Relaxed crystal structures

Na2BeSiO4 (I-4), relaxed in HSE06:
{"group": "I-4", "cell": {"a": 4.856, "c": 7.167}, "sites": [["Be", "2a", 0, 0, 0], ["Si", "2c", 0, 0.5, 0.25], ["Na", "2b", 0, 0, 0.5], ["Na", "2d", 0, 0.5, 0.75], ["O", "8g", 0.1322, 0.2527, 0.1244]]}

Na2BeB2O5 (C2), relaxed in r2SCAN:
{"group": "C2", "cell": {"a": 6.083, "b": 7.909, "c": 5.747, "beta": 124.88}, "sites": [["Be", "2a", 0, 0, 0], ["B", "4c", 0.2512, 0.2891, 0.1365], ["Na", "4c", 0.6895, 0.0641, 0.3851], ["O", "4c", 0.2573, 0.1223, 0.1897], ["O", "4c", 0.4716, 0.3825, 0.2171], ["O", "2a", 0, 0.375, 0]]}

K2BeB2O5 (C2), relaxed in r2SCAN:
{"group": "C2", "cell": {"a": 6.181, "b": 8.101, "c": 5.878, "beta": 114.78}, "sites": [["Be", "2a", 0, 0, 0], ["B", "4c", 0.222, 0.286, 0.1168], ["K", "4c", 0.6953, 0.1116, 0.3371], ["O", "4c", 0.2215, 0.123, 0.1717], ["O", "4c", 0.4215, 0.3784, 0.1772], ["O", "2a", 0, 0.3686, 0]]}

Na2BeB2O5 (C2), relaxed in r2SCAN:
{"group": "C2", "cell": {"a": 5.356, "b": 8.032, "c": 5.441, "beta": 97.96}, "sites": [["Be", "2a", 0, 0, 0], ["B", "4c", 0.38, 0.2247, 0.2729], ["Na", "2a", 0, 0.4059, 0], ["Na", "2b", 0, 0.0777, 0.5], ["O", "4c", 0.2277, 0.1192, 0.1271], ["O", "4c", 0.4053, 0.3867, 0.215], ["O", "2b", 0, 0.6572, 0.5]]}

NaBeBO3 (P63/m), relaxed in r2SCAN:
{"group": "P6_3/m", "cell": {"a": 4.673, "c": 6.389}, "sites": [["Na", "2b", 0, 0, 0], ["B", "2c", "1/3", "2/3", 0.25], ["Be", "2d", "2/3", "1/3", 0.25], ["O", "6h", 0.3725, 0.394, 0.25]]}

Na2BeSiO4 (Cm), relaxed in r2SCAN:
{"group": "Cm", "cell": {"a": 8.453, "b": 5.151, "c": 4.886, "beta": 125.18}, "sites": [["Be", "2a", 0, 0, 0], ["Si", "2a", 0.7543, 0, 0.2532], ["Na", "2a", 0.4986, 0, 0.525], ["Na", "2a", 0.2494, 0, 0.7788], ["O", "4b", 0.128, 0.249, 0.0356], ["O", "2a", 0.7948, 0, 0.6223], ["O", "2a", 0.9582, 0, 0.2887]]}

Na2BeGeO4 (I-4), relaxed in r2SCAN:
{"group": "I-4", "cell": {"a": 4.977, "c": 7.18}, "sites": [["Be", "2a", 0, 0, 0], ["Ge", "2c", 0, 0.5, 0.25], ["Na", "2b", 0, 0, 0.5], ["Na", "2d", 0, 0.5, 0.75], ["O", "8g", 0.1497, 0.242, 0.1188]]}
